Relaxed point defects in In3GaN4 (Cm)

Each is one defect in a periodic cell, named by the atoms that it adds and removes. Nearby atoms may have rearranged, and its site needn't be the most stable one. Unless it was free, the lattice is the bulk crystal's, which may come from another functional.

One interstitial N atom (Ga9In27N37, charge -2, atomic moments summing to 0.8 μB), loosely relaxed in r2SCAN:
73
Lattice="0 -10.3473 0 9.875 0 5.292 -9.1461 -5.1737 5.2959" pbc="T T T"
In 0.075 -10.276 0.04
N 1.873 -3.449 1.151
N 1.934 -6.646 1.283
N 1.931 -0.254 1.275
Ga 1.919 -8.623 2.006
Ga 1.968 -5.05 2.302
Ga 1.973 -1.841 2.3
In -1.55 -8.626 2.579
In 4.748 -6.883 2.559
In -1.452 -5.194 2.583
In -1.451 -1.714 2.582
In 4.758 -0.022 2.565
N -2.66 -10.369 3.143
N 3.637 -8.629 3.085
N -2.662 -6.885 3.146
N -2.558 -3.454 3.113
N 3.717 -5.12 3.218
N 3.723 -1.785 3.218
N 0.457 -8.623 3.429
N -5.669 -3.456 3.351
N -5.885 -10.363 3.511
N -5.883 -6.884 3.515
N 0.47 -5.126 3.581
N 0.472 -1.773 3.58
In -5.857 -12.15 4.803
In 0.571 -10.329 4.756
In -5.804 -8.625 4.811
In 6.843 -8.617 4.761
In 0.571 -6.916 4.759
In 6.942 -5.207 4.769
In -5.855 -5.098 4.809
In 6.944 -1.685 4.769
In 0.547 -3.448 4.92
N -7.515 -13.769 5.231
In 3.527 -8.627 5.247
In -9.079 -12.13 5.326
In -2.823 -10.365 5.288
In -9.13 -8.62 5.299
In -2.821 -6.89 5.292
In -2.836 -3.454 5.258
In 3.551 -5.149 5.358
In 3.553 -1.757 5.356
N -3.948 -12.081 5.788
N 2.43 -10.351 5.795
N -3.923 -8.628 5.816
N 8.651 -8.618 5.807
N 2.429 -6.903 5.798
N -3.946 -5.174 5.792
N 8.802 -5.196 5.795
N 8.804 -1.695 5.794
N 2.416 -3.452 5.919
N -0.993 -13.793 6.439
N 5.473 -12.047 6.379
N -0.935 -10.333 6.389
N 5.372 -8.621 6.422
N -0.933 -6.903 6.395
N 5.471 -5.198 6.378
Ga 5.618 -3.45 7.42
Ga -0.873 -12.067 7.493
Ga 5.477 -10.356 7.5
Ga -0.836 -8.62 7.481
Ga 5.477 -6.887 7.501
Ga -0.864 -5.166 7.498
In 2.017 -10.359 7.876
In -4.249 -8.627 7.911
In 2.02 -6.888 7.88
In 2.088 -13.792 8.064
N 0.839 -12.048 8.415
N 0.891 -8.623 8.428
N 0.849 -5.194 8.424
N -2.393 -12.065 8.75
N -2.283 -8.619 8.808
N -2.386 -5.172 8.755

One interstitial Ga atom (Ga10In27N36, charge +3), loosely relaxed in r2SCAN:
73
Lattice="0 -10.3473 0 9.875 0 5.292 -9.1461 -5.1737 5.2959" pbc="T T T"
N 1.863 -3.382 1.074
N 1.866 -0.076 1.065
N 1.902 -6.899 1.193
Ga 1.881 -8.789 2.04
Ga 1.875 -5.014 2.063
Ga 1.956 -1.725 2.22
In 4.812 -10.338 2.612
In -1.473 -8.619 2.604
In -1.484 -5.179 2.602
In 4.809 -3.477 2.613
In -1.477 -1.726 2.582
N -2.595 -10.343 3.151
N 3.624 -8.493 3.18
N -2.607 -6.903 3.214
N 3.614 -5.328 3.181
N -2.601 -3.454 3.151
N 3.687 -1.733 3.156
N -5.887 -6.9 3.444
N -5.857 -10.357 3.516
N 0.572 -8.525 3.532
N 0.544 -5.236 3.535
N -5.858 -3.436 3.515
N 0.486 -1.713 3.512
Ga 2.436 -6.923 3.585
In -5.777 -5.18 4.748
In -5.743 -12.07 4.816
In 0.587 -10.334 4.812
In -5.783 -8.616 4.754
In 6.958 -8.62 4.849
In 6.952 -5.171 4.848
In 0.583 -3.437 4.814
In 6.867 -1.723 4.803
In 0.243 -6.875 4.969
In -9.126 -12.076 5.292
In 3.571 -12.076 5.325
In -2.764 -10.338 5.282
In -2.764 -3.472 5.282
In 3.653 -8.732 5.435
In -2.918 -6.907 5.355
In 3.644 -5.079 5.43
N 2.428 -6.905 5.597
N -3.86 -12.079 5.774
N 2.441 -10.367 5.827
N -3.962 -8.675 5.84
N 8.841 -8.64 5.836
N 8.833 -5.171 5.835
N -3.96 -5.138 5.839
N 2.441 -3.437 5.826
N 8.741 -1.731 5.79
N -0.911 -13.796 6.431
N -0.91 -10.339 6.428
N 5.43 -12.066 6.455
N 5.492 -8.618 6.481
N 5.486 -5.172 6.48
N -1.077 -6.896 6.553
Ga -0.798 -12.066 7.503
Ga 5.536 -10.366 7.547
Ga 5.545 -6.896 7.536
Ga -0.891 -5.126 7.548
Ga 5.533 -3.421 7.543
Ga -0.89 -8.665 7.55
In -4.082 -12.079 7.829
In 2.022 -6.907 7.814
In 2.046 -13.791 7.904
In 2.048 -10.365 7.905
N 0.891 -8.621 8.388
N 0.89 -5.191 8.383
N 0.915 -12.078 8.451
N -2.382 -8.656 8.835
N -2.379 -5.138 8.836
N -2.242 -12.07 8.85
In 0.709 -8.593 10.533
In 0.71 -5.219 10.528

One interstitial Ga atom (Ga10In27N36, charge +1), loosely relaxed in r2SCAN:
73
Lattice="0 -10.3473 0 9.875 0 5.292 -9.1461 -5.1737 5.2959" pbc="T T T"
In -0.003 -0.01 0.001
N 1.889 -10.343 1.132
N 1.881 -6.892 1.128
N 1.898 -3.445 1.139
Ga 1.774 -8.619 2.23
Ga 1.949 -5.169 2.217
Ga 1.955 -1.729 2.215
In -1.558 -8.628 2.631
In -1.484 -5.192 2.59
In 4.827 -3.457 2.606
In -1.482 -1.718 2.59
In 4.948 -6.742 2.763
In 4.956 -0.176 2.775
N 3.742 -8.634 3.022
N -2.63 -3.455 3.116
N -2.675 -10.378 3.178
N -2.675 -6.881 3.179
N 3.666 -5.152 3.176
N 3.668 -1.763 3.178
N -5.884 -10.278 3.446
N -5.884 -6.953 3.449
N 0.471 -5.171 3.513
N -5.864 -3.435 3.467
N 0.475 -1.713 3.508
N 0.411 -8.616 3.554
In -5.886 -5.257 4.643
In -5.887 -11.972 4.652
In 0.539 -10.36 4.817
In -5.783 -8.618 4.813
In 6.945 -8.618 4.832
In 0.538 -6.875 4.819
In 6.938 -5.136 4.835
In 0.611 -3.443 4.782
In 6.939 -1.754 4.837
In -2.585 -3.456 5.223
In 3.55 -12.088 5.338
In -2.826 -10.387 5.318
In -9.107 -8.629 5.298
In 3.566 -8.631 5.284
In -2.827 -6.878 5.321
In 9.871 -6.898 5.29
In 3.55 -5.175 5.337
N 2.436 -10.341 5.772
N -3.914 -8.634 5.822
N 2.434 -6.923 5.774
N 8.798 -5.168 5.822
N 2.441 -3.458 5.82
N 8.799 -1.742 5.823
N -3.996 -12.225 5.877
N 8.796 -8.629 5.863
N -3.986 -5.044 5.885
Ga -5.127 -13.814 6.365
N 5.43 -12.065 6.43
N -0.953 -10.361 6.435
N 5.437 -8.621 6.412
N -0.955 -6.878 6.438
N 5.432 -5.177 6.431
N -0.853 -13.793 6.458
Ga -0.812 -12.063 7.518
Ga 5.504 -10.343 7.478
Ga -0.884 -8.625 7.509
Ga 5.505 -6.903 7.477
Ga -0.809 -5.179 7.52
Ga 5.51 -3.448 7.486
In 2.001 -10.318 7.843
In 2.001 -6.937 7.844
In 2.012 -3.45 7.874
N 0.914 -12.061 8.443
N 0.85 -8.628 8.431
N 0.918 -5.192 8.445
N -2.355 -8.616 8.807
N -2.255 -12.059 8.851
N -2.248 -5.177 8.855

One interstitial Ga atom (Ga10In27N36, charge +2, atomic moments summing to 0.7 μB), loosely relaxed in r2SCAN:
73
Lattice="0 -10.3473 0 9.875 0 5.292 -9.1461 -5.1737 5.2959" pbc="T T T"
In 0.001 -6.899 0
In 0.003 -0.005 0.001
N 1.907 -10.326 1.125
N 1.899 -6.908 1.127
N 1.9 -3.445 1.137
Ga 1.768 -8.618 2.244
Ga 1.956 -5.168 2.219
Ga 1.961 -1.724 2.216
In -1.563 -8.629 2.634
In -1.482 -5.193 2.587
In 4.828 -3.456 2.608
In -1.479 -1.717 2.587
In 4.951 -6.738 2.767
In 4.958 -0.176 2.775
N 3.739 -8.632 3.016
N -2.623 -3.455 3.118
N -2.679 -10.381 3.177
N -2.679 -6.879 3.179
N 3.67 -5.151 3.179
N 3.672 -1.761 3.177
N -5.89 -10.276 3.44
N -5.889 -6.965 3.441
N 0.474 -5.174 3.508
N -5.86 -3.442 3.492
N 0.478 -1.713 3.504
N 0.403 -8.618 3.56
In -5.885 -11.961 4.644
In -5.884 -5.275 4.636
In 0.534 -10.364 4.818
In -5.784 -8.622 4.812
In 6.952 -8.619 4.833
In 0.534 -6.874 4.819
In 6.941 -5.136 4.84
In 0.617 -3.443 4.779
In 6.943 -1.756 4.841
In -2.583 -3.455 5.223
In 3.55 -12.086 5.337
In -2.831 -10.383 5.314
In -9.107 -8.627 5.295
In 3.557 -8.631 5.286
In -2.83 -6.877 5.317
In 3.55 -5.173 5.339
N 2.433 -10.341 5.768
N -3.916 -8.631 5.823
N 2.432 -6.92 5.77
N 8.805 -5.17 5.821
N 2.445 -3.456 5.825
N 8.807 -1.736 5.821
N -4.007 -12.232 5.877
N 8.801 -8.627 5.867
N -4.001 -5.032 5.882
Ga -5.124 -13.81 6.372
N 5.429 -12.068 6.432
N -0.964 -10.367 6.433
N 5.435 -8.622 6.399
N -0.964 -6.874 6.437
N 5.43 -5.175 6.435
N -0.852 -13.794 6.454
Ga -0.812 -12.064 7.521
Ga 5.5 -10.342 7.475
Ga -0.892 -8.624 7.51
Ga 5.502 -6.905 7.474
Ga -0.808 -5.177 7.523
Ga 5.513 -3.447 7.495
In 1.996 -10.317 7.838
In 1.995 -6.94 7.84
In 2.015 -3.452 7.877
N 0.917 -12.063 8.444
N 0.843 -8.629 8.426
N 0.921 -5.191 8.446
N -2.357 -8.619 8.812
N -2.256 -12.06 8.854
N -2.25 -5.179 8.857

One interstitial In atom (Ga9In28N36, charge +3), loosely relaxed in r2SCAN:
73
Lattice="0 -10.3473 0 9.875 0 5.292 -9.1461 -5.1737 5.2959" pbc="T T T"
N 1.851 -3.329 1.001
N 1.851 -0.119 1
N 1.896 -6.896 1.13
Ga 1.897 -8.871 1.982
Ga 1.9 -4.925 1.985
Ga 1.961 -1.723 2.198
In -1.487 -8.623 2.582
In -1.484 -5.186 2.582
In -1.482 -1.731 2.567
N -2.605 -10.349 3.129
N 3.66 -8.572 3.129
N 3.662 -5.234 3.127
N -2.605 -3.461 3.128
N 3.689 -1.73 3.129
N -2.614 -6.904 3.18
N -5.873 -6.898 3.433
N -5.863 -10.358 3.486
N 0.542 -8.549 3.511
In 2.273 -6.9 3.485
N 0.544 -5.246 3.512
N -5.862 -3.439 3.485
N 0.488 -1.724 3.49
In -5.768 -8.617 4.717
In -5.769 -5.179 4.717
In -5.739 -12.072 4.776
In 0.58 -10.35 4.798
In 6.945 -8.614 4.833
In 6.944 -5.18 4.833
In 0.579 -3.443 4.799
In 6.862 -1.723 4.795
In 0.184 -6.898 5.06
In -2.77 -10.34 5.262
In -2.945 -6.904 5.312
In -2.772 -3.469 5.262
In 3.565 -1.729 5.295
In 3.638 -8.722 5.406
In 3.637 -5.084 5.404
N 2.397 -6.903 5.681
N -3.867 -12.078 5.753
N 2.437 -10.368 5.803
N -3.959 -8.675 5.813
N 8.832 -8.635 5.817
N 8.831 -5.173 5.816
N -3.961 -5.134 5.814
N 2.437 -3.437 5.803
N 8.73 -1.731 5.779
N -0.919 -13.8 6.41
N 5.419 -12.07 6.435
N -0.918 -10.342 6.411
N 5.479 -8.618 6.457
N 5.478 -5.175 6.456
N -1.156 -6.897 6.59
Ga -0.808 -12.071 7.482
Ga 5.529 -10.368 7.518
Ga 5.537 -6.896 7.508
Ga -0.901 -5.115 7.549
Ga 5.529 -3.427 7.516
Ga -0.903 -8.679 7.551
In -4.1 -12.077 7.811
In 2.03 -6.905 7.84
In 2.04 -10.364 7.878
In -4.306 -8.629 7.887
In -4.307 -5.178 7.887
In 2.042 -3.445 7.878
N 0.907 -12.079 8.422
N 0.881 -8.624 8.366
N 0.882 -5.185 8.365
N -2.252 -12.071 8.827
N -2.374 -8.657 8.838
N -2.372 -5.138 8.837
In 0.683 -8.59 10.5
In 0.681 -5.219 10.499
In 0.742 -12.077 10.553

One interstitial In atom (Ga9In28N36, charge +1), loosely relaxed in r2SCAN:
73
Lattice="0 -10.3473 0 9.875 0 5.292 -9.1461 -5.1737 5.2959" pbc="T T T"
In 0.022 -3.455 0.061
N 1.85 -10.336 1.144
N 1.851 -6.894 1.143
N 1.899 -3.443 1.116
Ga 1.965 -8.615 2.19
Ga 1.976 -5.142 2.171
Ga 1.975 -1.746 2.171
In -1.64 -8.634 2.458
In 4.807 -10.347 2.622
In 4.808 -6.906 2.619
In -1.513 -5.171 2.573
In -1.518 -1.739 2.573
N -2.722 -10.401 3.07
N -2.707 -6.862 3.078
N 3.687 -5.168 3.13
N 3.687 -1.739 3.129
N 3.668 -8.626 3.16
N -2.655 -3.458 3.153
N 0.473 -5.1 3.439
N 0.472 -1.775 3.441
N -5.883 -10.357 3.515
N -5.876 -6.873 3.522
N -5.9 -3.438 3.483
N 0.486 -8.604 3.564
In 0.78 -10.52 4.737
In 0.795 -6.698 4.739
In -5.859 -12.094 4.792
In -5.808 -8.619 4.775
In 6.864 -8.617 4.767
In 6.89 -5.195 4.835
In -5.866 -5.126 4.792
In 0.538 -3.438 4.797
In 6.888 -1.696 4.834
In -3.017 -10.5 5.199
In -1.132 -8.602 5.176
In -3.044 -6.751 5.199
In 3.567 -8.626 5.302
In 3.59 -5.126 5.285
In -2.8 -3.451 5.291
In 3.582 -1.779 5.282
In 9.868 -0.009 5.29
N -4.009 -12.159 5.837
N 2.522 -10.378 5.846
N -3.912 -8.629 5.789
N 8.748 -8.624 5.755
N 8.77 -5.18 5.801
N -4.016 -5.086 5.838
N 2.401 -3.455 5.791
N 8.769 -1.732 5.801
N 2.529 -6.874 5.853
N -0.947 -13.794 6.424
N 5.398 -12.099 6.423
N -0.892 -10.364 6.442
N 5.41 -8.62 6.428
N 5.407 -5.147 6.431
N -0.885 -6.87 6.452
Ga -0.862 -12.112 7.53
Ga 5.424 -10.38 7.462
Ga 5.43 -6.871 7.464
Ga -0.859 -5.138 7.531
Ga 5.485 -3.45 7.515
Ga -0.81 -8.627 7.797
In 2.027 -10.37 7.897
In -4.297 -8.629 7.87
In 2.029 -6.882 7.904
In 2.014 -3.453 7.862
N 0.872 -12.084 8.43
N 0.876 -5.168 8.44
N 0.942 -8.628 8.505
N -2.356 -12.059 8.794
N -2.359 -5.175 8.798
N -2.369 -8.62 8.874
In 0.728 -12.071 10.577

N in place of one Ga atom (Ga8In27N37, charge +2), loosely relaxed in r2SCAN:
72
Lattice="0 -10.3473 0 9.875 0 5.292 -9.1461 -5.1737 5.2959" pbc="T T T"
In 0.034 -6.894 0.027
In -0.029 -10.384 0.061
In 0.034 -3.486 0.061
N 1.882 -10.321 1.083
N 1.893 -6.888 1.148
N 1.91 -3.438 1.148
Ga 1.965 -8.604 2.209
Ga 1.961 -5.167 2.221
Ga 1.977 -1.69 2.185
In -1.516 -12.068 2.627
In -1.502 -8.604 2.604
In -1.55 -5.15 2.609
In 4.818 -3.478 2.598
N -2.643 -10.328 3.137
N 3.739 -8.665 3.137
N -2.712 -3.431 3.127
N 3.726 -1.714 3.14
N -2.647 -6.897 3.196
N 3.683 -5.194 3.163
N 0.495 -1.629 3.437
N -5.856 -10.321 3.499
N 0.468 -8.56 3.531
N -5.912 -6.89 3.494
N 0.439 -5.128 3.499
In 6.996 -8.623 4.727
In 0.55 -3.355 4.725
In -5.81 -12.078 4.765
In 0.545 -10.307 4.806
In -5.765 -8.609 4.811
In 0.616 -6.81 4.783
In 6.887 -5.248 4.837
In -5.785 -5.128 4.752
In 6.888 -1.863 4.897
In -2.73 -13.706 5.309
In 3.511 -12.07 5.291
In -2.82 -10.314 5.286
In 3.568 -8.651 5.284
In 3.554 -5.187 5.31
In -2.81 -6.824 5.351
N -3.957 -12.029 5.779
N 2.415 -10.345 5.815
N -3.889 -8.562 5.831
N 8.796 -8.636 5.806
N 2.435 -6.922 5.816
N 8.759 -5.196 5.83
N -3.903 -5.087 5.761
N 2.41 -3.48 5.773
N 8.764 -1.763 5.823
N -0.87 -13.435 6.242
N 5.378 -12.052 6.416
N -0.948 -10.202 6.419
N 5.47 -8.638 6.361
N 5.405 -5.193 6.444
N -0.939 -6.696 6.806
Ga -0.87 -11.968 7.437
Ga 5.506 -10.329 7.497
Ga 5.489 -6.904 7.509
Ga 5.426 -3.458 7.506
Ga -0.861 -8.704 7.651
In 1.818 -13.78 7.774
In -4.296 -5.204 7.8
In -4.328 -12.076 7.851
In 2.055 -10.374 7.892
In 2.012 -6.991 7.861
N -0.835 -5.785 7.876
N 0.407 -5.44 8.32
N 0.835 -12.052 8.46
N 0.883 -8.668 8.496
N -1.955 -5.387 8.556
N 3.842 -3.45 8.726
N -2.349 -12.092 8.763
N -2.374 -8.676 8.857

N in place of one Ga atom (Ga8In27N37, charge -2), loosely relaxed in r2SCAN:
72
Lattice="0 -10.3473 0 9.875 0 5.292 -9.1461 -5.1737 5.2959" pbc="T T T"
In -0.031 -3.465 0.034
In -0.042 -10.38 0.134
N 1.872 -10.331 1.126
N 1.801 -6.886 1.114
N 1.845 -3.431 1.14
Ga 1.926 -8.621 2.194
Ga 1.914 -5.161 2.202
Ga 1.959 -1.676 2.218
In -1.579 -8.608 2.609
In 4.796 -6.891 2.596
In -1.551 -5.172 2.614
In 4.804 -3.416 2.603
In -1.531 -12.09 2.697
In 4.98 -10.276 2.763
N 3.619 -8.587 3.139
N 3.652 -5.153 3.142
N 3.694 -1.673 3.145
N -2.701 -10.35 3.181
N -2.717 -6.878 3.152
N -2.717 -3.465 3.155
N 0.438 -8.65 3.42
N -5.943 -10.337 3.51
N -5.904 -6.867 3.544
N 0.442 -5.156 3.498
N -5.901 -3.444 3.521
N 0.492 -1.673 3.484
In 6.745 -8.791 4.729
In -5.844 -12.052 4.81
In 0.462 -10.312 4.823
In -5.826 -8.618 4.814
In 0.538 -6.922 4.75
In 6.855 -5.182 4.798
In 0.534 -3.414 4.791
In 6.922 -1.649 4.826
In -5.772 -5.155 4.851
In -2.837 -13.782 5.334
In 3.514 -12.039 5.286
In 3.509 -8.626 5.29
In -2.821 -6.89 5.343
In 9.784 -6.948 5.301
In 3.507 -5.166 5.288
In -2.817 -10.333 5.351
N -3.998 -12.045 5.815
N 2.362 -10.334 5.816
N 8.63 -8.672 5.783
N -3.988 -8.626 5.825
N 2.399 -6.888 5.807
N 8.719 -5.192 5.82
N 2.414 -3.436 5.809
N -3.928 -5.164 5.921
N 8.741 -1.77 5.917
N -0.971 -7.444 6.046
N -0.987 -13.347 6.126
N 5.369 -12.052 6.439
N 5.365 -5.159 6.425
N -0.97 -10.36 6.502
N 5.332 -8.594 6.489
Ga -0.905 -12.06 7.473
Ga 5.439 -10.326 7.53
Ga -0.898 -8.646 7.468
Ga 5.446 -6.885 7.516
Ga 5.455 -3.435 7.502
N -0.248 -5.244 7.842
In 2.023 -13.77 7.873
In 1.959 -10.358 7.892
In 2.047 -6.965 7.876
N -1.284 -5.608 8.386
N 0.838 -12.096 8.456
N 0.839 -8.617 8.468
N 0.99 -5.194 8.574
N -2.382 -12.11 8.833
N -2.372 -8.572 8.842

N in place of one Ga atom (Ga8In27N37, charge +3, atomic moments summing to 0.7 μB), loosely relaxed in r2SCAN:
72
Lattice="0 -10.3473 0 9.875 0 5.292 -9.1461 -5.1737 5.2959" pbc="T T T"
In 0.029 -6.897 0.035
In 0.032 -3.486 0.058
In -0.027 -0.033 0.053
N 1.876 -10.336 1.094
N 1.891 -6.896 1.148
N 1.903 -3.444 1.157
Ga 1.967 -8.613 2.21
Ga 1.96 -5.181 2.216
Ga 1.977 -1.7 2.189
In -1.518 -12.058 2.603
In -1.5 -8.614 2.6
In -1.55 -5.164 2.594
In 4.807 -3.487 2.6
N -2.644 -10.333 3.138
N 3.739 -8.672 3.139
N -2.696 -3.43 3.106
N 3.719 -1.722 3.149
N -2.642 -6.904 3.197
N 3.674 -5.197 3.169
N -5.86 -10.321 3.507
N 0.469 -8.568 3.528
N -5.91 -6.891 3.499
N 0.433 -5.153 3.496
N 0.478 -1.644 3.458
In 0.62 -3.391 4.675
In -5.816 -12.065 4.778
In 0.556 -10.301 4.804
In -5.771 -8.609 4.817
In 6.984 -8.623 4.752
In 0.618 -6.83 4.789
In -5.782 -5.152 4.774
In 6.881 -5.24 4.843
In 6.884 -1.865 4.889
In -2.84 -13.713 5.245
In 3.516 -12.074 5.299
In -2.83 -10.301 5.278
In 3.566 -8.657 5.288
In -2.801 -6.837 5.349
In 3.562 -5.201 5.312
N -3.957 -12.015 5.79
N 2.415 -10.354 5.818
N -3.894 -8.558 5.837
N 8.794 -8.639 5.804
N 2.437 -6.928 5.819
N 8.759 -5.195 5.819
N -3.896 -5.103 5.78
N 2.41 -3.49 5.799
N 8.764 -1.758 5.804
N -0.923 -13.29 6.124
N 5.38 -12.057 6.419
N -0.951 -10.222 6.412
N 5.462 -8.643 6.374
N 5.408 -5.195 6.449
N -0.936 -6.681 6.789
Ga -0.87 -11.903 7.514
Ga 5.502 -10.335 7.504
Ga 5.492 -6.91 7.516
Ga 5.436 -3.461 7.495
Ga -0.863 -8.7 7.654
In 1.902 -13.776 7.82
In -4.29 -5.213 7.824
In -4.339 -12.079 7.861
In 2.06 -10.367 7.892
In 2.015 -6.987 7.863
N -0.832 -5.75 7.852
N 0.42 -5.397 8.292
N 0.845 -12.068 8.457
N 0.881 -8.665 8.49
N -1.954 -5.362 8.546
N -2.358 -12.097 8.771
N -2.38 -8.676 8.847
N 3.884 -3.454 8.756

N in place of one Ga atom (Ga8In27N37, charge +1, atomic moments summing to 0.7 μB), loosely relaxed in r2SCAN:
72
Lattice="0 -10.3473 0 9.875 0 5.292 -9.1461 -5.1737 5.2959" pbc="T T T"
In 0.026 -6.901 0.016
In -0.014 -0.059 0.018
In 0.028 -3.493 0.069
N 1.887 -10.322 1.082
N 1.888 -6.89 1.141
N 1.913 -3.439 1.157
Ga 1.965 -8.608 2.209
Ga 1.954 -5.175 2.223
Ga 1.993 -1.679 2.187
In -1.516 -12.072 2.617
In -1.487 -8.616 2.585
In -1.557 -5.154 2.612
In 4.822 -3.478 2.607
N -2.639 -10.33 3.137
N 3.742 -8.671 3.131
N -2.719 -3.431 3.132
N 3.743 -1.699 3.14
N -2.645 -6.914 3.187
N 3.677 -5.195 3.163
N 0.499 -1.621 3.433
N -5.847 -10.323 3.503
N 0.473 -8.551 3.537
N -5.903 -6.898 3.492
N 0.435 -5.132 3.5
In 7.009 -8.648 4.685
In 0.553 -3.351 4.714
In -5.823 -12.096 4.751
In 0.541 -10.304 4.811
In -5.763 -8.609 4.815
In 0.566 -6.804 4.832
In 6.88 -5.247 4.843
In -5.772 -5.134 4.753
In 6.889 -1.831 4.871
In -2.721 -13.705 5.315
In 3.518 -12.068 5.294
In -2.827 -10.312 5.285
In 3.56 -8.641 5.28
In 3.542 -5.189 5.312
In -2.766 -6.824 5.36
N -3.966 -12.033 5.772
N 2.416 -10.342 5.815
N 8.803 -8.655 5.79
N -3.886 -8.552 5.836
N 2.419 -6.921 5.829
N 8.755 -5.206 5.837
N -3.888 -5.092 5.757
N 2.411 -3.47 5.764
N 8.764 -1.77 5.826
N -0.856 -13.435 6.252
N 5.475 -8.647 6.346
N 5.382 -12.061 6.423
N -0.955 -10.185 6.415
N 5.398 -5.201 6.449
N -0.936 -6.746 6.849
Ga -0.874 -11.943 7.439
Ga 5.509 -10.337 7.492
Ga 5.495 -6.919 7.505
Ga 5.412 -3.459 7.505
Ga -0.863 -8.67 7.659
In -4.33 -12.075 7.849
In -4.234 -5.196 7.815
In 1.729 -3.477 7.752
In 2.059 -10.37 7.895
In 1.994 -6.97 7.889
N -0.829 -5.751 7.867
N 0.45 -5.369 8.301
N 0.834 -12.039 8.451
N 0.891 -8.675 8.508
N -1.974 -5.369 8.597
N 3.808 -3.465 8.712
N -2.354 -12.081 8.76
N -2.38 -8.687 8.872

N in place of one In atom (Ga9In26N37, charge +2), loosely relaxed in r2SCAN:
72
Lattice="0 -10.3473 0 9.875 0 5.292 -9.1461 -5.1737 5.2959" pbc="T T T"
N 1.859 -6.915 1.138
N 1.856 -3.425 1.14
N 2.225 -10.345 1.333
Ga 1.986 -8.634 2.236
Ga 1.94 -5.171 2.218
Ga 1.985 -1.707 2.236
In -1.455 -11.982 2.511
In -1.451 -8.718 2.509
In 4.583 -0.006 2.466
In 4.855 -6.89 2.603
In -1.466 -5.178 2.584
In 4.853 -3.467 2.603
N -2.585 -6.959 3.038
N -2.584 -3.397 3.04
N -2.646 -10.349 3.128
N 3.683 -5.179 3.149
N 3.703 -8.55 3.235
N 3.701 -1.807 3.239
N -5.869 -10.343 3.523
N 0.458 -8.616 3.488
N -5.871 -6.89 3.511
N 0.476 -5.171 3.527
N -5.877 -3.449 3.508
N 0.454 -1.725 3.487
In 6.769 -8.666 4.717
In 6.764 -1.677 4.713
In -5.774 -12.075 4.817
In 0.56 -10.344 4.797
In -5.775 -8.611 4.819
In 0.555 -6.896 4.807
In -5.806 -5.168 4.822
In 6.911 -5.17 4.83
In 0.555 -3.445 4.806
In -2.783 -6.922 5.232
In -2.779 -3.43 5.234
In -9.092 -12.126 5.264
In -2.79 -10.349 5.289
In 3.523 -5.178 5.307
In 3.517 -12.108 5.363
In 3.518 -8.598 5.36
N 8.941 -9.156 5.533
N 8.932 -1.184 5.531
N -3.845 -5.174 5.732
N -3.896 -12.078 5.815
N 2.42 -10.353 5.829
N -3.897 -8.622 5.816
N 8.822 -5.175 5.79
N 2.375 -6.864 5.918
N 2.374 -3.494 5.92
N -0.922 -13.8 6.449
N 5.444 -12.065 6.436
N -0.926 -10.343 6.431
N 5.441 -8.627 6.435
N -0.927 -6.886 6.446
N 5.41 -5.17 6.423
Ga -1.087 -5.17 7.437
Ga -0.854 -12.06 7.505
Ga 5.485 -10.344 7.521
Ga -0.856 -8.623 7.504
Ga 5.494 -6.89 7.491
Ga 5.492 -3.452 7.493
In 2.034 -10.349 7.903
In 1.983 -13.816 7.999
In 1.99 -6.884 7.996
N 0.871 -12.074 8.444
N 0.871 -8.622 8.443
N -2.508 -5.171 8.731
N -2.302 -12.068 8.836
N -2.303 -8.621 8.835
N 0.647 -5.173 8.952
N 0.152 -5.174 10.247
In 0.779 -8.57 10.556

N in place of one In atom (Ga9In26N37, charge -2), loosely relaxed in r2SCAN:
72
Lattice="0 -10.3473 0 9.875 0 5.292 -9.1461 -5.1737 5.2959" pbc="T T T"
N 1.626 -10.338 0.978
N 1.897 -6.908 1.148
N 1.898 -3.434 1.153
Ga 1.859 -8.72 2.09
Ga 1.845 -1.618 2.079
Ga 1.965 -5.175 2.216
N 4.398 -10.348 2.401
In 4.811 -7.026 2.604
In -1.525 -5.183 2.622
In 4.803 -3.326 2.633
In -1.531 -12.104 2.658
In -1.529 -8.602 2.657
N 3.746 -9.117 2.83
N 3.727 -1.203 2.802
N 3.722 -5.192 3.113
N -2.655 -10.352 3.189
N -2.697 -6.867 3.285
N -2.693 -3.499 3.282
N -5.867 -10.342 3.526
N 0.487 -8.628 3.505
N -5.857 -6.894 3.531
N 0.472 -5.173 3.501
N -5.856 -3.448 3.529
N 0.488 -1.715 3.504
In -5.774 -12.07 4.812
In 0.572 -10.348 4.804
In -5.772 -8.622 4.819
In 6.886 -8.61 4.803
In 0.561 -6.903 4.79
In -5.924 -5.17 4.831
In 6.889 -5.174 4.789
In 0.558 -3.444 4.788
In 6.884 -1.742 4.807
In 3.626 -8.717 5.135
In 3.634 -1.678 5.117
In -9.13 -12.07 5.301
In -2.801 -10.347 5.35
In -9.129 -8.639 5.3
In 3.57 -5.187 5.268
In -2.888 -13.897 5.471
In -2.892 -6.808 5.477
N 2.498 -6.984 5.704
N 2.49 -3.401 5.708
N -3.914 -12.087 5.839
N 2.47 -10.373 5.778
N 8.754 -5.181 5.829
N -3.92 -8.616 5.86
N 8.739 -8.553 5.88
N 8.741 -1.809 5.882
N -4.283 -5.171 6.315
N -0.919 -13.804 6.421
N -0.905 -10.348 6.432
N 5.407 -8.627 6.443
N -0.92 -6.892 6.419
N 5.423 -5.179 6.444
N 5.411 -12.076 6.453
Ga -0.847 -12.081 7.503
Ga 5.494 -10.354 7.516
Ga -0.843 -8.62 7.504
Ga 5.491 -6.901 7.531
Ga -0.768 -5.177 7.507
Ga 5.493 -3.458 7.531
In 2.099 -6.948 7.817
In 2.097 -3.415 7.817
In 2.058 -10.358 7.859
N 1.027 -5.184 8.319
N 0.897 -12.08 8.426
N 0.904 -8.632 8.425
N -2.346 -12.068 8.786
N -2.336 -8.626 8.786
N -1.902 -5.176 9.017
In 0.467 -5.179 10.424
